Relaxed structures from a DFT study of these cases:
- (cyclopentadienyl)tris(dimethylamido)hafnium adsorbed on a full inhibitor layer of trichloro(propyl)silane (bound by Si(nPr)Cl3 + H* → SiC3H7Cl2* + HCl; 2.6 per nm²) on amorphous Si3N4 with 4.3 NH2 and 4.3 NH per nm²
- the reaction N-H* + HfCp(NMe2)3 → N-Hf(C5H5)(NMe2)2* + HNMe2 (HfCp(NMe2)3 = (cyclopentadienyl)tris(dimethylamido)hafnium) at a full inhibitor layer of trichloro(propyl)silane (bound by Si(nPr)Cl3 + H* → SiC3H7Cl2* + HCl; 2.6 per nm²) on amorphous Si3N4 with 4.3 NH2 and 4.3 NH per nm²
- the reaction N-[C3H7Cl2Si]* + HfCp(NMe2)3 → N-Hf(C5H5)(NMe2)2* + [C3H7Cl2Si]NMe2 (HfCp(NMe2)3 = (cyclopentadienyl)tris(dimethylamido)hafnium) at a full inhibitor layer of trichloro(propyl)silane (bound by Si(nPr)Cl3 + H* → SiC3H7Cl2* + HCl; 2.6 per nm²) on amorphous Si3N4 with 4.3 NH2 and 4.3 NH per nm²
- (cyclopentadienyl)tris(dimethylamido)hafnium adsorbed on a full inhibitor layer of trichloro(propyl)silane (bound by Si(nPr)Cl3 + H* → SiC3H7Cl2* + HCl; 2.6 per nm²), less one molecule per cell, on amorphous Si3N4 with 4.3 NH2 and 4.3 NH per nm²
- the reaction N-H* + HfCp(NMe2)3 → N-Hf(C5H5)(NMe2)2* + HNMe2 (HfCp(NMe2)3 = (cyclopentadienyl)tris(dimethylamido)hafnium) at a full inhibitor layer of trichloro(propyl)silane (bound by Si(nPr)Cl3 + H* → SiC3H7Cl2* + HCl; 2.6 per nm²), less one molecule per cell, on amorphous Si3N4 with 4.3 NH2 and 4.3 NH per nm²
- the reaction N-[C3H7Cl2Si]* + HfCp(NMe2)3 → N-Hf(C5H5)(NMe2)2* + [C3H7Cl2Si]NMe2 (HfCp(NMe2)3 = (cyclopentadienyl)tris(dimethylamido)hafnium) at a full inhibitor layer of trichloro(propyl)silane (bound by Si(nPr)Cl3 + H* → SiC3H7Cl2* + HCl; 2.6 per nm²), less one molecule per cell, on amorphous Si3N4 with 4.3 NH2 and 4.3 NH per nm²

They can include metastable forms and reference structures, such as a clean host or a free molecule. Learned potentials proposed many of the starting structures, and made any amorphous part.

A slab (C17Cl4H63HfN49Si33), relaxed in r2SCAN+rVV10 with the first 39 atoms held:
167
Lattice="10.7284 0 0 0.5929 10.8538 0 0 0 30" pbc="T T F"
H 2.188 4.547 6
H 5.754 2.33 6.18
H 10.494 4.261 6.169
H 3.997 7.335 6.398
H 6.981 8.052 6.418
H 3.483 2.948 6.589
H 6.258 10.457 6.727
H 5.228 4.859 6.786
Si 1.007 4.577 6.898
H 1.956 8.568 7.009
H 10.335 1.802 7.178
N 3.734 6.919 7.282
Si 5.192 1.868 7.478
N 3.711 2.662 7.536
N 8.811 6.255 7.483
H 2.967 10.382 7.474
N 5.474 0.144 7.553
H 8.732 0.884 7.606
H 11.187 8.916 7.608
N 0.959 6.191 7.706
Si 7.428 7.49 7.714
N 8.138 0.096 7.828
Si 4.791 5.75 7.882
Si 2.231 7.385 7.867
N 10.335 8.554 8.019
N 1.193 3.546 8.275
Si 10.277 6.88 8.401
N 3.258 10.443 8.433
Si 10.619 2.415 8.501
N 6.178 6.616 8.522
Si 6.697 0.455 8.707
N 6.376 2.136 8.839
Si 2.889 3.427 8.774
Si 9.291 9.658 8.783
Si 8.696 4.95 8.914
N 7.897 8.588 8.904
N 9.094 3.269 8.985
N 3.942 4.813 9.137
N 2.371 7.853 9.543
Si 2.264 0.795 9.619
N 0.541 1.141 9.562
Si 3.486 9.26 9.63
Si 7.494 3.032 9.837
N 9.801 5.961 9.787
N 7.272 4.741 9.887
N 3.08 2.263 9.999
N 4.978 8.624 10.001
Si 6.637 8.916 10.04
Si 6.426 6.202 10.218
N 7.098 10.531 10.342
N 9.641 10.524 10.313
Si 3.92 5.095 10.825
N 3.424 10.557 10.812
Si 10.522 0.27 10.891
Si 1.965 7.059 11.091
N 7.04 7.591 11.098
N 5.012 6.284 11.248
N 2.291 5.341 11.258
Si 10.032 5.738 11.448
N 7.775 2.468 11.461
Si 8.419 10.337 11.508
Si 3.645 2.45 11.627
N 4.631 3.796 11.628
Si 4.701 7.943 11.62
N 0.966 9.671 11.579
N 11.109 7.054 11.747
N 10.527 4.109 11.825
N 3.026 7.988 12.136
N 4.735 1.27 12.231
N 10.47 1.346 12.273
Si 9.434 2.774 12.278
Si 4.376 10.704 12.272
Si 1.464 4.268 12.399
Si 10.628 8.573 12.378
N 8.962 8.865 12.369
Si 6.442 1.762 12.532
H 4.999 4.053 12.538
N 8.708 6.013 12.496
N 2.214 2.694 12.583
Si 7.915 7.508 12.552
N 5.25 9.275 12.594
Si 2.148 9.368 12.805
N 7.372 0.38 12.888
Si 1.256 1.402 13.234
H 8.645 5.383 13.287
N 2.921 10.826 13.315
H 5.767 9.115 13.454
H 7.896 10.698 13.741
N 6.259 2.823 13.896
N 9.022 3.212 13.911
N 1.602 5.017 13.932
N 0.868 8.762 13.862
H 7.082 3.43 13.985
H 1.344 5.99 14.029
N 7.049 7.661 14.031
H 6.447 6.91 14.343
H 9.831 3.606 14.381
H 8.693 2.451 14.496
N 0.789 1.839 14.836
H 1.342 4.493 14.755
H 7.589 7.98 14.825
H 3.352 3.279 15.043
H 10.697 1.374 15.206
Si 5.574 2.448 15.408
Cl 5.115 0.428 15.514
H 1.538 1.757 15.513
Si 0.501 8.824 15.487
Cl 9.67 10.189 15.842
C 4.064 3.401 15.869
H 4.336 4.465 15.854
Cl 10.395 7.023 16.117
H 2.222 10.287 16.301
H 2.738 8.62 16.405
C 1.893 9.287 16.614
H 1.406 3.758 16.845
Cl 7.033 2.74 16.856
H 7.755 8.491 16.988
H 5.165 9.193 17.143
H 3.133 1.983 17.21
C 3.428 3.039 17.214
C 6.927 7.835 17.223
C 5.564 8.204 17.306
H 2.491 4.972 17.515
C 7.03 6.456 17.539
C 2.224 3.913 17.553
H 7.942 5.879 17.567
C 4.828 7.064 17.697
C 5.734 5.983 17.84
H 3.763 7.032 17.874
H 4.175 3.123 18.011
C 1.531 9.271 18.104
H 5.488 4.98 18.153
H 0.577 9.786 18.253
H 1.363 8.236 18.42
H 7.111 10.413 18.364
H 1.843 3.695 18.553
H 2.148 0.111 18.713
H 5.093 0.479 18.873
H 3.553 9.412 18.918
C 2.587 9.918 18.991
C 6.549 10.749 19.237
Hf 6.392 7.659 19.647
H 3.678 5.782 19.736
H 9.624 5.855 19.736
H 6.601 0.591 19.794
H 10.135 8.277 20.029
H 2.282 9.894 20.039
N 6.134 9.638 20.068
H 8.026 5.265 20.235
N 8.267 7.35 20.396
C 8.801 6.006 20.455
C 9.279 8.33 20.72
H 8.865 9.339 20.672
C 4.007 5.803 20.774
N 5.2 6.604 20.937
H 4.582 10.742 20.99
H 4.174 4.762 21.097
C 5.453 10.122 21.253
H 3.174 6.193 21.379
H 9.197 5.776 21.456
H 9.678 8.174 21.735
H 5.096 9.293 21.867
H 6.118 10.744 21.87
C 5.611 6.591 22.334
H 6.529 7.165 22.478
H 5.797 5.565 22.687
H 4.835 7.021 22.984

A slab (C6Cl4H40N46Si33), relaxed in r2SCAN+rVV10 with the first 39 atoms held:
129
Lattice="10.7284 0 0 0.5929 10.8538 0 0 0 27.5" pbc="T T F"
H 2.188 4.547 6
H 5.754 2.33 6.18
H 10.494 4.261 6.169
H 3.997 7.335 6.398
H 6.981 8.052 6.417
H 3.483 2.948 6.589
H 6.258 10.457 6.727
H 5.228 4.859 6.786
Si 1.007 4.577 6.898
H 1.956 8.568 7.009
H 10.335 1.802 7.178
N 3.734 6.919 7.282
Si 5.192 1.868 7.478
N 3.711 2.662 7.536
N 8.811 6.255 7.483
H 2.967 10.382 7.474
N 5.474 0.144 7.553
H 8.732 0.884 7.605
H 11.187 8.916 7.608
N 0.959 6.191 7.706
Si 7.428 7.49 7.714
N 8.138 0.096 7.828
Si 4.791 5.75 7.882
Si 2.231 7.385 7.867
N 10.335 8.554 8.019
N 1.193 3.546 8.275
Si 10.277 6.88 8.401
N 3.258 10.443 8.433
Si 10.619 2.415 8.501
N 6.178 6.616 8.522
Si 6.697 0.455 8.707
N 6.376 2.136 8.839
Si 2.889 3.427 8.774
Si 9.291 9.658 8.783
Si 8.696 4.95 8.914
N 7.897 8.588 8.904
N 9.094 3.269 8.985
N 3.942 4.813 9.137
N 2.371 7.853 9.543
Si 2.265 0.795 9.618
N 0.543 1.141 9.559
Si 3.486 9.26 9.63
Si 7.494 3.032 9.837
N 9.797 5.963 9.787
N 7.272 4.742 9.888
N 3.081 2.263 9.999
N 4.979 8.624 10.001
Si 6.638 8.917 10.041
Si 6.426 6.202 10.22
N 7.097 10.533 10.342
N 9.64 10.529 10.31
Si 3.92 5.093 10.825
N 3.426 10.557 10.811
Si 10.522 0.272 10.887
Si 1.966 7.058 11.09
N 7.034 7.594 11.107
N 5.012 6.281 11.248
N 2.29 5.339 11.256
Si 10.031 5.74 11.448
N 7.774 2.467 11.46
Si 8.42 10.344 11.506
Si 3.642 2.45 11.63
N 4.63 3.794 11.628
Si 4.704 7.942 11.619
N 0.97 9.672 11.566
N 11.11 7.055 11.741
N 10.524 4.111 11.823
N 3.029 7.989 12.133
N 4.732 1.269 12.238
N 10.47 1.346 12.27
Si 9.434 2.773 12.278
Si 4.377 10.703 12.274
Si 1.461 4.269 12.399
Si 10.632 8.576 12.37
N 8.967 8.87 12.361
Si 6.44 1.763 12.535
H 5.003 4.05 12.536
N 8.71 6.02 12.501
N 2.211 2.694 12.584
Si 7.922 7.518 12.555
N 5.25 9.273 12.597
Si 2.147 9.369 12.797
N 7.37 0.38 12.889
Si 1.254 1.398 13.234
H 8.652 5.39 13.293
N 2.923 10.825 13.312
H 5.789 9.132 13.447
H 7.904 10.701 13.745
N 0.867 8.762 13.847
N 6.257 2.828 13.891
N 9.025 3.21 13.91
N 1.596 5.024 13.93
H 7.085 3.428 13.98
H 1.323 5.992 14.024
N 7.076 7.69 14.053
H 6.459 6.943 14.343
H 9.832 3.603 14.384
H 8.687 2.454 14.496
N 0.785 1.814 14.84
H 1.356 4.5 14.759
H 7.661 7.953 14.837
H 3.291 3.185 14.991
H 10.678 1.361 15.189
Si 5.558 2.489 15.407
H 1.522 1.692 15.525
Si 0.53 8.832 15.482
Cl 5.199 0.457 15.622
H 4.228 4.467 15.697
C 4.002 3.397 15.799
H 2.597 9.964 15.927
Cl 9.749 10.226 15.885
Cl 10.38 7.056 16.114
H 2.645 8.302 16.477
C 2.03 9.212 16.494
Cl 6.972 2.987 16.838
H 1.346 3.733 16.775
C 3.394 3.116 17.176
H 3.139 2.052 17.255
H 2.385 5.029 17.369
C 2.16 3.964 17.466
H 4.148 3.296 17.949
C 1.818 9.681 17.934
H 1.241 10.611 17.93
H 3.766 10.617 18.123
H 1.79 3.789 18.478
H 1.21 8.952 18.48
H 3.707 8.964 18.725
C 3.142 9.897 18.658
H 2.988 10.269 19.673

A slab (C6Cl4H40N46Si33), relaxed in r2SCAN+rVV10 with the first 39 atoms held:
129
Lattice="10.7284 0 0 0.5929 10.8538 0 0 0 27.5" pbc="T T F"
H 2.188 4.547 6
H 5.754 2.33 6.18
H 10.494 4.261 6.169
H 3.997 7.335 6.398
H 6.981 8.052 6.417
H 3.483 2.948 6.589
H 6.258 10.457 6.727
H 5.228 4.859 6.786
Si 1.007 4.577 6.898
H 1.956 8.568 7.009
H 10.335 1.802 7.178
N 3.734 6.919 7.282
Si 5.192 1.868 7.478
N 3.711 2.662 7.536
N 8.811 6.255 7.483
H 2.967 10.382 7.474
N 5.474 0.144 7.553
H 8.732 0.884 7.605
H 11.187 8.916 7.608
N 0.959 6.191 7.706
Si 7.428 7.49 7.714
N 8.138 0.096 7.828
Si 4.791 5.75 7.882
Si 2.231 7.385 7.867
N 10.335 8.554 8.019
N 1.193 3.546 8.275
Si 10.277 6.88 8.401
N 3.258 10.443 8.433
Si 10.619 2.415 8.501
N 6.178 6.616 8.522
Si 6.697 0.455 8.707
N 6.376 2.136 8.839
Si 2.889 3.427 8.774
Si 9.291 9.658 8.783
Si 8.696 4.95 8.914
N 7.897 8.588 8.904
N 9.094 3.269 8.985
N 3.942 4.813 9.137
N 2.371 7.853 9.543
Si 2.265 0.795 9.618
N 0.543 1.141 9.559
Si 3.486 9.26 9.63
Si 7.494 3.032 9.837
N 9.797 5.962 9.787
N 7.272 4.742 9.888
N 3.081 2.263 9.999
N 4.979 8.624 10.001
Si 6.638 8.917 10.041
Si 6.426 6.202 10.219
N 7.097 10.533 10.342
N 9.64 10.529 10.31
Si 3.92 5.093 10.825
N 3.426 10.557 10.811
Si 10.522 0.271 10.887
Si 1.966 7.058 11.09
N 7.034 7.594 11.107
N 5.012 6.281 11.248
N 2.29 5.339 11.257
Si 10.031 5.74 11.448
N 7.774 2.467 11.46
Si 8.42 10.343 11.506
Si 3.642 2.45 11.63
N 4.63 3.794 11.628
Si 4.704 7.942 11.619
N 0.97 9.672 11.567
N 11.11 7.055 11.741
N 10.525 4.111 11.824
N 3.029 7.989 12.133
N 4.732 1.269 12.238
N 10.47 1.346 12.27
Si 9.434 2.773 12.278
Si 4.377 10.703 12.273
Si 1.461 4.269 12.4
Si 10.632 8.575 12.37
N 8.967 8.87 12.361
Si 6.44 1.763 12.535
H 5.002 4.051 12.537
N 8.71 6.02 12.501
N 2.211 2.694 12.584
Si 7.921 7.517 12.555
N 5.251 9.273 12.596
Si 2.148 9.369 12.797
N 7.37 0.38 12.889
Si 1.254 1.398 13.235
H 8.652 5.39 13.292
N 2.924 10.825 13.312
H 5.79 9.132 13.446
H 7.905 10.701 13.745
N 0.867 8.761 13.848
N 6.257 2.828 13.892
N 9.025 3.209 13.911
N 1.595 5.023 13.932
H 7.085 3.427 13.981
H 1.322 5.991 14.027
N 7.073 7.688 14.052
H 6.454 6.941 14.338
H 9.831 3.603 14.385
H 8.689 2.452 14.497
N 0.787 1.81 14.841
H 1.357 4.497 14.76
H 7.659 7.946 14.838
H 3.29 3.182 14.993
H 10.676 1.361 15.187
Si 5.559 2.485 15.407
H 1.522 1.678 15.526
Si 0.522 8.84 15.48
Cl 5.206 0.451 15.619
H 4.226 4.458 15.711
C 4 3.387 15.803
H 2.656 9.865 15.898
Cl 9.739 10.237 15.868
Cl 10.361 7.069 16.114
C 2.015 9.214 16.509
H 2.559 8.265 16.61
Cl 6.971 2.985 16.838
H 1.345 3.725 16.782
H 3.131 2.032 17.246
C 3.39 3.095 17.178
H 2.391 5.012 17.387
C 2.16 3.947 17.475
H 1.313 10.819 17.761
C 1.788 9.84 17.886
H 4.145 3.264 17.952
H 3.821 10.57 18.09
H 1.789 3.766 18.486
H 1.079 9.236 18.463
C 3.09 9.991 18.662
H 3.537 9.015 18.867
H 2.932 10.495 19.617

A slab (C17Cl4H63HfN49Si33), relaxed in r2SCAN+rVV10 with the first 39 atoms held:
167
Lattice="10.7284 0 0 0.5929 10.8538 0 0 0 30" pbc="T T F"
H 2.188 4.547 6
H 5.754 2.33 6.18
H 10.494 4.261 6.169
H 3.997 7.335 6.398
H 6.981 8.052 6.417
H 3.483 2.948 6.589
H 6.258 10.457 6.727
H 5.228 4.859 6.786
Si 1.007 4.577 6.898
H 1.956 8.568 7.009
H 10.335 1.802 7.178
N 3.734 6.919 7.282
Si 5.192 1.868 7.478
N 3.711 2.662 7.536
N 8.811 6.255 7.483
H 2.967 10.382 7.474
N 5.474 0.144 7.553
H 8.732 0.884 7.606
H 11.187 8.916 7.608
N 0.959 6.191 7.706
Si 7.428 7.49 7.714
N 8.138 0.096 7.828
Si 4.791 5.75 7.882
Si 2.231 7.385 7.867
N 10.335 8.554 8.019
N 1.193 3.546 8.275
Si 10.277 6.88 8.401
N 3.258 10.443 8.433
Si 10.619 2.415 8.501
N 6.178 6.616 8.522
Si 6.697 0.455 8.707
N 6.376 2.136 8.839
Si 2.889 3.427 8.774
Si 9.291 9.658 8.783
Si 8.696 4.95 8.914
N 7.897 8.588 8.904
N 9.094 3.269 8.985
N 3.942 4.813 9.137
N 2.371 7.853 9.543
N 0.551 1.141 9.544
Si 2.269 0.792 9.609
Si 3.491 9.254 9.628
Si 7.481 3.039 9.839
N 9.785 5.987 9.796
N 7.277 4.755 9.896
N 3.08 2.26 9.988
N 4.998 8.638 9.979
Si 6.648 8.932 10.046
Si 6.43 6.218 10.241
N 7.109 10.543 10.339
N 9.646 10.547 10.287
Si 3.92 5.085 10.819
N 3.425 10.553 10.803
Si 10.533 0.264 10.858
Si 1.992 7.068 11.104
N 4.999 6.277 11.221
N 6.932 7.665 11.244
N 2.301 5.343 11.282
N 7.746 2.472 11.462
Si 10.004 5.77 11.461
N 0.983 9.657 11.517
Si 8.441 10.332 11.486
Si 3.644 2.453 11.607
N 4.648 3.786 11.61
Si 4.801 7.951 11.609
N 10.486 4.125 11.818
N 0.409 7.043 11.79
N 3.08 8.017 12.107
N 4.733 1.264 12.181
N 10.468 1.343 12.232
Si 9.413 2.762 12.245
N 9.009 8.87 12.3
Si 4.362 10.716 12.267
Si 1.429 4.271 12.388
Si 10.663 8.586 12.372
Si 6.418 1.745 12.534
H 5.02 4.035 12.519
N 8.667 6.045 12.504
N 2.211 2.714 12.556
Si 7.931 7.575 12.723
N 5.193 9.275 12.693
Si 2.173 9.397 12.742
N 7.3 0.321 12.855
H 6.097 9.399 13.132
Si 1.245 1.425 13.197
N 2.308 0.009 13.274
H 8.693 5.436 13.312
H 5.955 5.802 13.634
N 0.916 8.844 13.844
H 8.11 10.809 13.769
N 8.99 3.084 13.885
N 6.2 2.72 13.965
N 1.492 4.948 13.966
H 7.033 3.299 14.119
H 4.326 5.239 14.083
H 1.08 5.859 14.126
H 5.112 7.775 14.263
N 7.395 7.798 14.341
H 8.691 2.267 14.409
H 9.788 3.46 14.385
C 5.231 5.736 14.441
H 2.885 6.981 14.387
H 8.004 8.568 14.637
H 1.239 4.315 14.715
N 0.79 1.901 14.79
H 7.896 5.16 15.012
N 4.898 7.071 14.97
Cl 4.747 0.314 15.21
H 10.715 1.439 15.197
H 5.652 5.123 15.243
H 3.33 3.423 15.259
C 3.472 7.174 15.279
Si 5.443 2.238 15.426
H 1.555 1.854 15.452
Si 0.622 9.173 15.458
H 9.555 5.319 15.582
H 3.284 8.184 15.629
Cl 9.665 10.414 15.586
C 8.525 5.088 15.898
C 4.009 3.211 16.096
H 3.198 6.462 16.052
H 2.572 10.587 16.064
H 8.503 4.047 16.232
Cl 10.839 7.427 16.422
H 7.288 9.995 16.427
H 4.365 4.183 16.451
Hf 6.609 7.314 16.509
C 1.868 9.951 16.607
H 2.913 1.534 16.923
Cl 6.875 2.115 16.911
N 8.059 5.97 16.934
H 1.359 3.537 16.985
H 2.447 9.115 17.004
C 3.267 2.518 17.245
C 7.022 9.471 17.33
H 0.347 0.831 17.53
H 4.917 10.138 17.671
C 2.097 3.344 17.768
N 5.285 6.364 17.804
H 3.826 7.893 17.82
C 1.236 10.67 17.813
H 8.975 8.601 17.997
H 3.969 2.316 18.061
H 2.439 4.311 18.14
H 9.783 5.766 18.142
C 5.802 9.651 18.051
H 11.037 10.168 18.108
H 6.355 4.585 18.174
C 8.693 5.635 18.195
H 3.206 6.285 18.246
C 7.94 8.824 18.213
C 4.072 6.961 18.324
H 8.512 4.583 18.454
H 1.588 2.833 18.588
C 5.576 5.197 18.618
H 4.683 4.567 18.745
H 2.523 0.344 18.789
H 8.311 6.254 19.002
C 2.17 10.703 19.017
C 5.986 9.159 19.344
H 2.405 9.687 19.344
H 4.195 7.209 19.39
C 7.283 8.629 19.438
H 5.897 5.487 19.633
H 1.117 0.372 19.857
H 5.241 9.149 20.127
H 7.705 8.149 20.311

A slab (C15Cl4H56HfN48Si33), relaxed in r2SCAN+rVV10 with the first 39 atoms held:
157
Lattice="10.7284 0 0 0.5929 10.8538 0 0 0 30" pbc="T T F"
H 2.188 4.547 6
H 5.754 2.33 6.18
H 10.494 4.261 6.169
H 3.997 7.335 6.398
H 6.981 8.052 6.417
H 3.483 2.948 6.589
H 6.258 10.457 6.727
H 5.228 4.859 6.786
Si 1.007 4.577 6.898
H 1.956 8.568 7.009
H 10.335 1.802 7.178
N 3.734 6.919 7.282
Si 5.192 1.868 7.478
N 3.711 2.662 7.536
N 8.811 6.255 7.483
H 2.967 10.382 7.474
N 5.474 0.144 7.553
H 8.732 0.884 7.606
H 11.187 8.916 7.608
N 0.959 6.191 7.706
Si 7.428 7.49 7.714
N 8.138 0.096 7.828
Si 4.791 5.75 7.882
Si 2.231 7.385 7.867
N 10.335 8.554 8.019
N 1.193 3.546 8.275
Si 10.277 6.88 8.401
N 3.258 10.443 8.433
Si 10.619 2.415 8.501
N 6.178 6.616 8.522
Si 6.697 0.455 8.707
N 6.376 2.136 8.839
Si 2.889 3.427 8.774
Si 9.291 9.658 8.783
Si 8.696 4.95 8.914
N 7.897 8.588 8.904
N 9.094 3.269 8.985
N 3.942 4.813 9.137
N 2.371 7.853 9.543
Si 2.266 0.792 9.615
N 0.547 1.145 9.558
Si 3.494 9.254 9.626
Si 7.487 3.037 9.836
N 9.79 5.974 9.794
N 7.275 4.749 9.89
N 3.078 2.261 9.991
N 4.995 8.637 10.003
Si 6.652 8.921 10.057
Si 6.435 6.212 10.231
N 7.106 10.537 10.341
N 9.639 10.547 10.301
Si 3.922 5.093 10.82
N 3.428 10.548 10.805
Si 10.52 0.278 10.878
Si 1.972 7.06 11.093
N 5.007 6.283 11.222
N 7.007 7.617 11.178
N 2.297 5.344 11.274
N 7.755 2.48 11.463
Si 10.01 5.755 11.46
N 0.969 9.67 11.536
Si 8.429 10.343 11.502
Si 3.647 2.457 11.609
N 4.643 3.796 11.617
Si 4.743 7.942 11.614
N 10.505 4.119 11.824
N 0.389 7.05 11.762
N 3.049 8 12.11
N 4.741 1.268 12.171
N 10.465 1.352 12.264
Si 9.414 2.778 12.273
N 8.988 8.876 12.339
Si 4.384 10.713 12.257
Si 1.445 4.275 12.396
Si 10.648 8.582 12.371
Si 6.426 1.765 12.523
H 4.991 4.05 12.536
N 8.687 6.027 12.52
N 2.219 2.713 12.565
N 5.249 9.277 12.62
Si 7.925 7.542 12.655
Si 2.169 9.389 12.744
N 7.35 0.378 12.874
Si 1.256 1.428 13.212
H 8.657 5.387 13.307
N 2.907 10.852 13.272
H 5.711 9.146 13.511
H 4.312 6.565 13.729
N 0.922 8.791 13.837
H 7.991 10.762 13.764
N 6.182 2.776 13.925
N 8.984 3.197 13.9
H 6.959 3.434 14.048
N 1.535 4.993 13.952
H 5.822 5.717 14.128
H 1.262 5.96 14.069
N 7.344 7.731 14.283
H 9.802 3.54 14.392
H 4.255 4.95 14.411
H 8.618 2.436 14.465
C 4.789 5.903 14.458
H 7.811 8.599 14.563
H 1.232 4.431 14.736
N 0.811 1.926 14.806
Cl 4.583 0.463 15.21
H 10.755 1.451 15.234
Si 5.558 2.267 15.426
Si 0.64 9.095 15.449
H 1.587 1.929 15.459
H 2.828 7.27 15.488
H 3.506 3.459 15.585
Cl 9.717 10.35 15.625
N 4.746 6.491 15.787
H 9.223 5.248 15.863
H 2.505 10.606 15.958
C 3.389 6.668 16.216
Hf 6.637 7.041 16.175
C 4.316 3.304 16.313
H 2.858 5.712 16.287
H 7.106 10.119 16.346
Cl 10.793 7.355 16.42
H 4.736 4.293 16.512
C 1.958 9.842 16.516
Cl 7.148 1.77 16.656
H 2.668 9.036 16.703
H 8.912 3.77 16.78
C 8.779 4.86 16.782
N 7.378 5.223 16.866
H 4.656 9.314 17.038
C 6.875 9.348 17.053
H 3.346 7.153 17.19
H 3.329 1.693 17.352
C 5.582 8.921 17.424
H 1.842 3.722 17.526
C 3.745 2.677 17.587
H 9.361 5.253 17.633
H 0.435 0.528 17.718
H 8.886 8.668 17.715
C 7.814 8.584 17.78
C 1.432 10.374 17.86
H 6.762 3.623 18.122
C 6.808 4.712 18.105
C 2.663 3.54 18.225
H 0.59 9.765 18.205
H 4.549 2.497 18.309
H 5.794 5.09 18.258
C 5.725 7.893 18.389
H 3.059 4.514 18.522
H 2.783 0.109 18.648
C 7.104 7.699 18.614
H 4.923 7.35 18.866
C 2.502 10.381 18.945
H 7.408 5.011 18.978
H 2.246 3.06 19.113
H 2.847 9.365 19.151
H 7.544 6.99 19.295
H 2.117 10.799 19.877

A slab (C17Cl4H63HfN49Si33), relaxed in r2SCAN+rVV10 with the first 39 atoms held:
167
Lattice="10.7284 0 0 0.5929 10.8538 0 0 0 30" pbc="T T F"
H 2.188 4.547 6
H 5.754 2.33 6.18
H 10.494 4.261 6.169
H 3.997 7.335 6.398
H 6.981 8.052 6.417
H 3.483 2.948 6.589
H 6.258 10.457 6.727
H 5.228 4.859 6.786
Si 1.007 4.577 6.898
H 1.956 8.568 7.009
H 10.335 1.802 7.178
N 3.734 6.919 7.282
Si 5.192 1.868 7.478
N 3.711 2.662 7.536
N 8.811 6.255 7.483
H 2.967 10.382 7.474
N 5.474 0.144 7.553
H 8.732 0.884 7.606
H 11.187 8.916 7.608
N 0.959 6.191 7.706
Si 7.428 7.49 7.714
N 8.138 0.096 7.828
Si 4.791 5.75 7.882
Si 2.231 7.385 7.867
N 10.335 8.554 8.019
N 1.193 3.546 8.275
Si 10.277 6.88 8.401
N 3.258 10.443 8.433
Si 10.619 2.415 8.501
N 6.178 6.616 8.522
Si 6.697 0.455 8.707
N 6.376 2.136 8.839
Si 2.889 3.427 8.774
Si 9.291 9.658 8.783
Si 8.696 4.95 8.914
N 7.897 8.588 8.904
N 9.094 3.269 8.985
N 3.942 4.813 9.137
N 2.371 7.853 9.543
N 0.547 1.145 9.548
Si 2.265 0.791 9.608
Si 3.493 9.251 9.628
Si 7.481 3.041 9.841
N 9.785 5.984 9.798
N 7.278 4.756 9.895
N 3.076 2.26 9.988
N 5.001 8.638 9.977
Si 6.65 8.93 10.049
Si 6.433 6.221 10.245
N 7.106 10.543 10.341
N 9.639 10.551 10.288
Si 3.923 5.087 10.818
N 3.419 10.551 10.802
Si 10.523 0.273 10.861
Si 1.995 7.068 11.098
N 5.002 6.277 11.222
N 2.305 5.346 11.283
N 6.933 7.668 11.255
N 7.744 2.482 11.471
Si 10.003 5.772 11.465
N 0.977 9.664 11.508
Si 8.436 10.321 11.487
Si 3.642 2.455 11.604
N 4.65 3.786 11.608
Si 4.812 7.953 11.611
N 10.491 4.13 11.834
N 0.41 7.045 11.783
N 3.083 8.029 12.085
N 4.731 1.264 12.17
N 10.459 1.349 12.242
Si 9.409 2.775 12.257
N 9.009 8.866 12.307
Si 4.36 10.718 12.261
Si 1.438 4.28 12.396
Si 10.664 8.586 12.364
Si 6.413 1.741 12.526
H 5.01 4.038 12.521
N 8.665 6.036 12.509
N 2.212 2.719 12.557
N 5.191 9.28 12.692
Si 2.176 9.406 12.718
Si 7.939 7.567 12.754
N 7.272 0.301 12.854
H 6.112 9.441 13.082
Si 1.244 1.432 13.198
N 2.303 0.016 13.268
H 8.689 5.421 13.315
H 5.98 5.708 13.727
H 7.612 0.027 13.764
N 0.932 8.838 13.825
N 8.978 3.111 13.898
H 4.242 5.366 13.938
N 6.186 2.701 13.968
N 1.529 4.974 13.967
H 6.988 3.32 14.121
H 1.165 5.908 14.11
H 3.046 7.195 14.207
H 8.652 2.305 14.421
H 9.794 3.45 14.398
C 5.157 5.693 14.44
H 5.38 7.708 14.389
N 7.439 7.751 14.382
H 7.82 8.664 14.635
H 1.246 4.368 14.728
N 0.795 1.918 14.793
N 4.965 7.029 15.03
Cl 4.741 0.276 15.165
H 10.738 1.436 15.212
H 5.379 4.986 15.235
H 7.667 5.172 15.236
C 3.546 7.35 15.159
H 1.569 1.897 15.446
Si 5.436 2.192 15.421
H 3.319 3.396 15.37
H 3.475 8.4 15.432
Si 0.646 9.137 15.439
H 9.398 5.249 15.519
Cl 9.732 10.435 15.592
H 3.061 6.731 15.905
C 8.432 5.058 16.012
H 2.599 10.516 16.089
C 4.011 3.116 16.176
H 8.407 4.016 16.34
Cl 10.834 7.38 16.354
H 7.324 10.162 16.387
H 4.391 4.054 16.596
C 1.906 9.851 16.611
Hf 6.656 7.18 16.68
H 2.918 1.375 16.855
Cl 6.899 2.017 16.881
H 2.489 8.992 16.952
N 8.223 5.977 17.104
H 1.448 3.458 17.206
C 7.088 9.526 17.216
C 3.298 2.311 17.273
H 4.858 9.669 17.34
H 0.404 0.683 17.628
H 3.196 5.628 17.706
N 5.317 5.867 17.663
H 3.75 7.297 17.721
C 5.782 9.26 17.718
H 10.075 5.289 17.83
C 2.157 3.068 17.944
H 9.079 8.792 17.862
C 1.298 10.511 17.859
H 4.027 2.005 18.032
C 8.012 8.826 18.012
C 3.99 6.293 18.072
C 9.11 5.657 18.2
H 11.107 9.994 18.151
H 6.703 4.414 18.293
H 2.528 3.914 18.521
H 1.607 2.419 18.628
C 5.785 4.887 18.626
H 2.618 0.115 18.798
H 5.043 4.089 18.781
H 8.694 4.864 18.84
H 9.312 6.525 18.824
C 5.925 8.424 18.843
C 7.287 8.138 19.014
C 2.263 10.485 19.039
H 3.898 6.313 19.171
H 2.487 9.452 19.321
H 5.125 8.04 19.454
H 5.967 5.336 19.621
H 7.694 7.494 19.777
H 1.247 0.131 19.912
